Relaxed crystal structures

KReO4(CO2) (I-4), relaxed in r2SCAN:
{"group": "I-4", "cell": {"a": 6.138, "c": 11.88}, "sites": [["Re", "2a", 0, 0, 0], ["C", "2b", 0, 0, 0.5], ["K", "2c", 0, 0.5, 0.25], ["O", "8g", 0.0565, 0.2232, 0.0838], ["O", "4e", 0, 0, 0.4023]]}

KC2O3F3 (P1), relaxed in r2SCAN:
{"group": "P1", "cell": {"a": 4.854, "b": 5.292, "c": 5.842, "alpha": 61.93, "beta": 77.72, "gamma": 92.16}, "sites": [["K", "1a", 0, 0, 0], ["C", "1a", 0.37, 0.4401, 0.251], ["C", "1a", 0.4621, 0.7239, 0.6206], ["O", "1a", 0.4698, 0.6987, 0.122], ["O", "1a", 0.2151, 0.6665, 0.7037], ["O", "1a", 0.7082, 0.7791, 0.5393], ["F", "1a", 0.4246, 0.2804, 0.5076], ["F", "1a", 0.4637, 0.2666, 0.1316], ["F", "1a", 1.0711, 0.3693, 0.3145]]}

K(NO2)(SO4) (P3), relaxed in r2SCAN:
{"group": "P3", "cell": {"a": 5.359, "c": 4.845}, "sites": [["S", "1a", 0, 0, 0.096], ["O", "1a", 0, 0, 0.4027], ["O", "3d", 0.3017, 0.1626, -0.0024], ["N", "1b", "1/3", "2/3", 0.0067], ["O", "1b", "1/3", "2/3", 0.2383], ["O", "1b", "1/3", "2/3", 0.7758], ["K", "1c", "2/3", "1/3", 0.5177]]}

KC2O3F3 (P1), relaxed in r2SCAN:
{"group": "P1", "cell": {"a": 5.53, "b": 4.864, "c": 5.582, "alpha": 116.72, "beta": 92.72, "gamma": 99.99}, "sites": [["K", "1a", 0, 0, 0], ["C", "1a", 0.1789, 0.6908, 0.4015], ["C", "1a", 0.5343, 0.1465, 0.5756], ["O", "1a", 0.0449, 0.5551, 0.5003], ["O", "1a", 0.2114, 0.6423, 0.1721], ["O", "1a", 0.338, 0.9981, 0.6299], ["F", "1a", 0.4854, 0.2537, 0.3979], ["F", "1a", 0.6511, 0.3994, 0.8092], ["F", "1a", 0.7038, 0.966, 0.4766]]}

KReO4(CO2) (C2), relaxed in r2SCAN:
{"group": "C2", "cell": {"a": 7.962, "b": 7.094, "c": 7.699, "beta": 118.55}, "sites": [["K", "2a", 0, 0, 0], ["Re", "2a", 0, 0.4925, 0], ["C", "2b", 0, 0.9008, 0.5], ["O", "4c", 0.0954, 0.3494, 0.2064], ["O", "4c", 0.1772, 0.6368, 0.0019], ["O", "4c", 0.0444, 0.901, 0.3768]]}

KNO2F(NO3) (Amm2), relaxed in r2SCAN:
{"group": "Amm2", "cell": {"a": 5.196, "b": 5.666, "c": 9.377}, "sites": [["K", "2a", 0, 0, 0], ["N", "2a", 0, 0, 0.3411], ["N", "2b", 0.5, 0, 0.6808], ["O", "2a", 0, 0, 0.475], ["O", "4d", 0, 0.1914, 0.274], ["O", "4e", 0.5, 0.1928, 0.6375], ["F", "2b", 0.5, 0, 0.8472]]}

KC2O3F3 (Cm), relaxed in r2SCAN:
{"group": "Cm", "cell": {"a": 9.878, "b": 5.477, "c": 4.815, "beta": 102.16}, "sites": [["K", "2a", 0, 0, 0], ["C", "2a", 0.2605, 0, 0.7288], ["C", "2a", 0.6996, 0, 0.3405], ["O", "2a", 0.1608, 0, 0.5298], ["O", "2a", 0.5819, 0, 0.2408], ["O", "2a", 0.8178, 0, 0.4353], ["F", "2a", 0.3926, 0, 0.6743], ["F", "4b", 0.2668, 0.2014, 0.9235]]}

KC2O3F3 (Pm), relaxed in r2SCAN:
{"group": "Pm", "cell": {"a": 4.712, "b": 5.515, "c": 5.35, "beta": 95.43}, "sites": [["K", "1a", 0, 0, 0], ["C", "1a", 0.4994, 0, 0.534], ["C", "1b", 0.9234, 0.5, 0.4611], ["O", "1a", 0.4671, 0, 0.7573], ["O", "1b", 0.9021, 0.5, 0.2431], ["O", "1b", 0.9439, 0.5, 0.6789], ["F", "1a", 0.7937, 0, 0.4745], ["F", "2c", 0.3897, 0.1981, 0.3892]]}
